Relaxed crystal structures

BaTe (Fm-3m), relaxed in PBEsol:
{"group": "Fm-3m", "cell": {"a": 6.941}, "sites": [["Ba", "4a", 0, 0, 0], ["Te", "4b", 0.5, 0.5, 0.5]]}
